Relaxed surfaces of Fe3Ir (Fm-3m)

Miller indices refer to the conventional cell with roughly a = 5.9 Å. A slab's termination, or an adsorbate's site, needn't be the most stable one. Unless it was free, the lattice is the bulk crystal's, which may come from another functional.

A (110) slab (12 Fe and 4 Ir atoms, net moment 38.2 μB), relaxed in RPBE:
16
Lattice="4.2057 0 0 0 5.9478 0 0 0 20.6286" pbc="T T F"
Fe 0 0 7.207
Fe 2.103 1.498 7.154
Ir 0 2.974 7.239
Fe 2.103 4.45 7.154
Ir 2.103 0 9.235
Fe 0 1.482 9.265
Fe 2.103 2.974 9.256
Fe 0 4.466 9.265
Fe 0 0 11.373
Fe 2.103 1.492 11.364
Ir 0 2.974 11.393
Fe 2.103 4.456 11.364
Ir 2.103 0 13.389
Fe 2.103 2.974 13.422
Fe 0 1.476 13.475
Fe 0 4.472 13.475

A (110) slab with H added as an adsorbate (24 Fe, 1 H and 8 Ir atoms, net moment 76.1 μB), relaxed in RPBE with the first 16 atoms held:
33
Lattice="4.2057 5.9478 0 -4.2057 5.9478 0 0 0 20.6286" pbc="T T F"
Fe -2.103 4.45 5.904
Fe 2.103 4.45 5.904
Fe -2.103 7.446 5.904
Fe 2.103 7.446 5.904
Fe 0 0 5.957
Ir 0 2.974 5.989
Fe 0 5.948 5.957
Ir 0 8.922 5.989
Fe 0 1.482 8.015
Fe -2.103 2.974 8.006
Fe 2.103 2.974 8.006
Fe 0 4.466 8.015
Ir -2.103 5.948 7.985
Ir 2.103 5.948 7.985
Fe 0 7.43 8.015
Fe 0 10.414 8.015
Ir 0.002 2.969 10.143
Fe -2.095 4.456 10.112
Fe 2.103 4.456 10.106
Fe -4.199 5.948 10.127
Fe -0.01 5.948 10.123
Fe -2.095 7.439 10.112
Fe 2.103 7.439 10.106
Ir 0.002 8.927 10.143
Ir 2.085 5.948 12.121
Fe -0.008 1.49 12.24
Fe 2.106 2.984 12.161
Fe -0.011 4.471 12.228
Ir -2.093 5.948 12.179
Fe -0.011 7.425 12.228
Fe 2.106 8.911 12.161
Fe -0.008 10.405 12.24
H -3.204 5.948 13.433

A (110) slab with H added as an adsorbate (24 Fe, 1 H and 8 Ir atoms, net moment 76 μB), relaxed in RPBE with the first 16 atoms held:
33
Lattice="4.2057 5.9478 0 -4.2057 5.9478 0 0 0 20.6286" pbc="T T F"
Fe -2.103 4.45 5.904
Fe 2.103 4.45 5.904
Fe -2.103 7.446 5.904
Fe 2.103 7.446 5.904
Fe 0 0 5.957
Ir 0 2.974 5.989
Fe 0 5.948 5.957
Ir 0 8.922 5.989
Fe 0 1.482 8.015
Fe -2.103 2.974 8.006
Fe 2.103 2.974 8.006
Fe 0 4.466 8.015
Ir -2.103 5.948 7.985
Ir 2.103 5.948 7.985
Fe 0 7.43 8.015
Fe 0 10.414 8.015
Fe 0.003 0.004 10.126
Ir -0.001 2.974 10.142
Fe -2.103 4.456 10.108
Fe 2.103 4.453 10.111
Fe -0.003 5.951 10.126
Fe -2.103 7.437 10.109
Fe 2.103 7.439 10.11
Ir 0.001 8.922 10.142
Fe -2.103 2.988 12.15
Ir 2.103 5.945 12.129
Fe -0.013 1.493 12.246
Fe 2.103 2.993 12.172
Fe 0 4.479 12.226
Ir -2.103 5.944 12.17
Fe 0.013 7.441 12.246
Fe 0 10.427 12.226
H -2.103 7.346 13.216

A (110) slab with H added as an adsorbate (24 Fe, 1 H and 8 Ir atoms, net moment 76 μB), relaxed in RPBE with the first 16 atoms held:
33
Lattice="4.2057 5.9478 0 -4.2057 5.9478 0 0 0 20.6286" pbc="T T F"
Fe -2.103 4.45 5.904
Fe 2.103 4.45 5.904
Fe -2.103 7.446 5.904
Fe 2.103 7.446 5.904
Fe 0 0 5.957
Ir 0 2.974 5.989
Fe 0 5.948 5.957
Ir 0 8.922 5.989
Fe 0 1.482 8.015
Fe -2.103 2.974 8.006
Fe 2.103 2.974 8.006
Fe 0 4.466 8.015
Ir -2.103 5.948 7.985
Ir 2.103 5.948 7.985
Fe 0 7.43 8.015
Fe 0 10.414 8.015
Ir 0.001 2.97 10.142
Fe -2.102 4.456 10.108
Fe 2.102 4.456 10.11
Fe -4.204 5.945 10.125
Fe -0.004 5.945 10.123
Fe -2.099 7.435 10.115
Fe 2.101 7.445 10.112
Ir -0.003 8.921 10.139
Ir 2.104 5.959 12.128
Fe -0.004 1.474 12.227
Fe 0.029 4.457 12.232
Ir -2.094 5.936 12.174
Fe -0.011 7.411 12.221
Fe -2.1 8.904 12.153
Fe 2.092 8.921 12.184
Fe -0.022 10.405 12.24
H -2.565 4.582 13.203

A (110) slab (24 Fe and 8 Ir atoms, net moment 76.2 μB), relaxed in RPBE with the first 16 atoms held:
32
Lattice="4.2057 5.9478 0 -4.2057 5.9478 0 0 0 20.6286" pbc="T T F"
Fe -2.103 4.45 5.904
Fe 2.103 4.45 5.904
Fe -2.103 7.446 5.904
Fe 2.103 7.446 5.904
Fe 0 0 5.957
Ir 0 2.974 5.989
Fe 0 5.948 5.957
Ir 0 8.922 5.989
Fe 0 1.482 8.015
Fe -2.103 2.974 8.006
Fe 2.103 2.974 8.006
Fe 0 4.466 8.015
Ir -2.103 5.948 7.985
Ir 2.103 5.948 7.985
Fe 0 7.43 8.015
Fe 0 10.414 8.015
Fe -0.001 0 10.122
Ir -0.001 2.973 10.143
Fe -2.104 4.456 10.113
Fe 2.102 4.455 10.112
Fe -0.001 5.948 10.121
Fe -2.104 7.44 10.113
Fe 2.102 7.44 10.112
Ir -0.001 8.922 10.143
Ir -2.106 5.948 12.138
Ir 2.102 5.948 12.137
Fe -0.002 1.474 12.223
Fe 2.1 2.974 12.171
Fe -0.002 4.473 12.222
Fe -0.002 7.423 12.222
Fe 2.1 8.921 12.171
Fe -0.002 10.421 12.223

A (110) slab (15 Fe and 5 Ir atoms, net moment 47.5 μB), relaxed in RPBE:
20
Lattice="4.2057 0 0 0 5.9478 0 0 0 22.7315" pbc="T T F"
Fe 0 0 7.198
Fe 2.103 1.494 7.157
Ir 0 2.974 7.238
Fe 2.103 4.454 7.157
Ir 2.103 0 9.243
Fe 0 1.481 9.264
Fe 2.103 2.974 9.267
Fe 0 4.467 9.264
Fe 0 0 11.366
Fe 2.103 1.49 11.366
Ir 0 2.974 11.366
Fe 2.103 4.458 11.366
Ir 2.103 0 13.488
Fe 0 1.481 13.467
Fe 2.103 2.974 13.465
Fe 0 4.467 13.467
Fe 0 0 15.533
Ir 0 2.974 15.494
Fe 2.103 1.494 15.575
Fe 2.103 4.454 15.575

A (110) slab with H added as an adsorbate (30 Fe, 1 H and 10 Ir atoms, net moment 94.5 μB), relaxed in RPBE with the first 24 atoms held:
41
Lattice="4.2057 5.9478 0 -4.2057 5.9478 0 0 0 22.7315" pbc="T T F"
Fe 0 0 5.948
Fe -2.103 4.454 5.907
Fe 2.103 4.454 5.907
Fe 0 5.948 5.948
Fe -2.103 7.442 5.907
Fe 2.103 7.442 5.907
Ir 0 2.974 5.988
Ir 0 8.922 5.988
Fe 0 1.481 8.014
Fe -2.103 2.974 8.017
Fe 2.103 2.974 8.017
Fe 0 4.467 8.014
Ir -2.103 5.948 7.993
Ir 2.103 5.948 7.993
Fe 0 7.429 8.014
Fe 0 10.414 8.014
Fe 0 0 10.116
Ir 0 2.974 10.116
Fe -2.103 4.458 10.116
Fe 2.103 4.458 10.116
Fe 0 5.948 10.116
Fe -2.103 7.438 10.116
Fe 2.103 7.438 10.116
Ir 0 8.922 10.116
Fe 0.009 1.482 12.217
Fe -2.097 2.974 12.22
Fe 2.094 2.974 12.217
Fe 0.009 4.466 12.217
Ir -2.102 5.943 12.241
Ir 2.104 5.953 12.241
Fe 0 7.43 12.211
Fe 0 10.413 12.211
Ir -0.018 8.922 14.231
Ir 0.01 2.974 14.282
Fe -2.111 4.468 14.342
Fe 2.092 4.453 14.333
Fe 0.003 5.959 14.272
Fe -2.113 7.442 14.333
Fe 2.095 7.427 14.342
Fe 0.003 11.884 14.272
H -1.104 2.974 15.534

A (110) slab with H added as an adsorbate (30 Fe, 1 H and 10 Ir atoms, net moment 94.5 μB), relaxed in RPBE with the first 24 atoms held:
41
Lattice="4.2057 5.9478 0 -4.2057 5.9478 0 0 0 22.7315" pbc="T T F"
Fe 0 0 5.948
Fe -2.103 4.454 5.907
Fe 2.103 4.454 5.907
Fe 0 5.948 5.948
Fe -2.103 7.442 5.907
Fe 2.103 7.442 5.907
Ir 0 2.974 5.988
Ir 0 8.922 5.988
Fe 0 1.481 8.014
Fe -2.103 2.974 8.017
Fe 2.103 2.974 8.017
Fe 0 4.467 8.014
Ir -2.103 5.948 7.993
Ir 2.103 5.948 7.993
Fe 0 7.429 8.014
Fe 0 10.414 8.014
Fe 0 0 10.116
Ir 0 2.974 10.116
Fe -2.103 4.458 10.116
Fe 2.103 4.458 10.116
Fe 0 5.948 10.116
Fe -2.103 7.438 10.116
Fe 2.103 7.438 10.116
Ir 0 8.922 10.116
Fe 0 1.483 12.213
Fe -2.1 2.97 12.218
Fe 2.1 2.97 12.218
Fe 0 4.467 12.215
Ir -2.102 5.946 12.239
Ir 2.102 5.946 12.239
Fe 0 7.43 12.216
Fe 0 10.416 12.217
Ir 0 8.923 14.238
Ir 0 2.977 14.273
Fe -2.103 4.443 14.33
Fe 2.103 4.443 14.33
Fe 0 5.935 14.262
Fe 0 11.876 14.281
Fe -2.09 7.424 14.35
Fe 2.09 7.424 14.35
H 0 1.573 15.318

A (110) slab with H added as an adsorbate (30 Fe, 1 H and 10 Ir atoms, net moment 94.5 μB), relaxed in RPBE with the first 24 atoms held:
41
Lattice="4.2057 5.9478 0 -4.2057 5.9478 0 0 0 22.7315" pbc="T T F"
Fe 0 0 5.948
Fe -2.103 4.454 5.907
Fe 2.103 4.454 5.907
Fe 0 5.948 5.948
Fe -2.103 7.442 5.907
Fe 2.103 7.442 5.907
Ir 0 2.974 5.988
Ir 0 8.922 5.988
Fe 0 1.481 8.014
Fe -2.103 2.974 8.017
Fe 2.103 2.974 8.017
Fe 0 4.467 8.014
Ir -2.103 5.948 7.993
Ir 2.103 5.948 7.993
Fe 0 7.429 8.014
Fe 0 10.414 8.014
Fe 0 0 10.116
Ir 0 2.974 10.116
Fe -2.103 4.458 10.116
Fe 2.103 4.458 10.116
Fe 0 5.948 10.116
Fe -2.103 7.438 10.116
Fe 2.103 7.438 10.116
Ir 0 8.922 10.116
Fe 0.001 1.481 12.212
Fe -2.101 2.971 12.218
Fe 2.1 2.971 12.216
Fe 0.005 4.463 12.222
Ir -2.102 5.943 12.24
Ir 2.101 5.946 12.236
Fe 0 7.429 12.215
Fe -0.001 10.419 12.218
Ir 0.002 8.931 14.237
Ir 0.012 2.961 14.277
Fe -2.106 4.45 14.33
Fe 2.093 4.438 14.323
Fe 0.005 5.932 14.264
Fe 4.196 5.947 14.295
Fe -2.071 7.426 14.336
Fe 2.083 7.428 14.343
H -0.464 1.606 15.307

A (110) slab with N added as an adsorbate (30 Fe, 10 Ir and 1 N atoms, net moment 93.4 μB), relaxed in RPBE with the first 24 atoms held:
41
Lattice="4.2057 5.9478 0 -4.2057 5.9478 0 0 0 22.7315" pbc="T T F"
Fe 0 0 5.948
Fe -2.103 4.454 5.907
Fe 2.103 4.454 5.907
Fe 0 5.948 5.948
Fe -2.103 7.442 5.907
Fe 2.103 7.442 5.907
Ir 0 2.974 5.988
Ir 0 8.922 5.988
Fe 0 1.481 8.014
Fe -2.103 2.974 8.017
Fe 2.103 2.974 8.017
Fe 0 4.467 8.014
Ir -2.103 5.948 7.993
Ir 2.103 5.948 7.993
Fe 0 7.429 8.014
Fe 0 10.414 8.014
Fe 0 0 10.116
Ir 0 2.974 10.116
Fe -2.103 4.458 10.116
Fe 2.103 4.458 10.116
Fe 0 5.948 10.116
Fe -2.103 7.438 10.116
Fe 2.103 7.438 10.116
Ir 0 8.922 10.116
Fe 0.012 1.471 12.227
Fe 2.103 2.994 12.209
Fe -0.012 4.477 12.227
Ir -2.103 5.948 12.19
Fe -0.012 7.419 12.227
Fe 2.103 8.902 12.209
Fe 0.012 10.424 12.227
Ir 2.103 5.948 12.253
Ir 0 2.974 14.226
Ir 0 8.922 14.226
Fe 2.103 4.501 14.346
Fe 2.103 7.395 14.346
Fe -2.103 4.278 14.381
Fe -4.049 5.948 14.356
Fe -0.157 5.948 14.356
Fe -2.103 7.618 14.381
N -2.103 5.948 15.071

A (110) slab (30 Fe and 10 Ir atoms, net moment 94.8 μB), relaxed in RPBE with the first 24 atoms held:
40
Lattice="4.2057 5.9478 0 -4.2057 5.9478 0 0 0 22.7315" pbc="T T F"
Fe 0 0 5.948
Fe -2.103 4.454 5.907
Fe 2.103 4.454 5.907
Fe 0 5.948 5.948
Fe -2.103 7.442 5.907
Fe 2.103 7.442 5.907
Ir 0 2.974 5.988
Ir 0 8.922 5.988
Fe 0 1.481 8.014
Fe -2.103 2.974 8.017
Fe 2.103 2.974 8.017
Fe 0 4.467 8.014
Ir -2.103 5.948 7.993
Ir 2.103 5.948 7.993
Fe 0 7.429 8.014
Fe 0 10.414 8.014
Fe 0 0 10.116
Ir 0 2.974 10.116
Fe -2.103 4.458 10.116
Fe 2.103 4.458 10.116
Fe 0 5.948 10.116
Fe -2.103 7.438 10.116
Fe 2.103 7.438 10.116
Ir 0 8.922 10.116
Fe 0 1.481 12.218
Fe -2.103 2.974 12.216
Fe 2.103 2.974 12.216
Fe 0 4.467 12.218
Ir -2.103 5.948 12.241
Ir 2.103 5.948 12.242
Fe 0 7.428 12.218
Fe 0 10.415 12.218
Ir 0 2.974 14.244
Ir 0 8.922 14.244
Fe 0 0 14.283
Fe -2.103 4.451 14.326
Fe 2.103 4.451 14.326
Fe 0 5.948 14.283
Fe -2.103 7.445 14.326
Fe 2.103 7.444 14.326
